Relaxed point defects in InAsSr (P4/nmm)

Each is one defect in a periodic cell, named by the atoms that it adds and removes. Nearby atoms may have rearranged, and its site needn't be the most stable one. Unless it was free, the lattice is the bulk crystal's, which may come from another functional.

One interstitial H atom (As4HIn4Sr4), relaxed in r2SCAN with the lattice free:
13
Lattice="-4.5198 -4.3913 0.0535 -0.0002 8.7824 -0.1073 0.0007 -21.8419 -9.0785" pbc="T T T"
In -3.276 -16.404 -8.601
In -3.417 -20.795 -8.548
Sr -1.086 -14.151 -6.102
As -3.359 -11.972 -6.089
Sr -1.086 -9.788 -6.05
As -3.334 -16.364 -6.036
H -1.087 -6.7 -3.694
Sr -3.34 -3.22 -3.078
Sr -3.353 -7.611 -3.024
As -1.087 -5.341 -2.954
As -1.087 -1.033 -3.048
In -1.087 -1.098 -0.479
In -1.087 3.068 -0.393
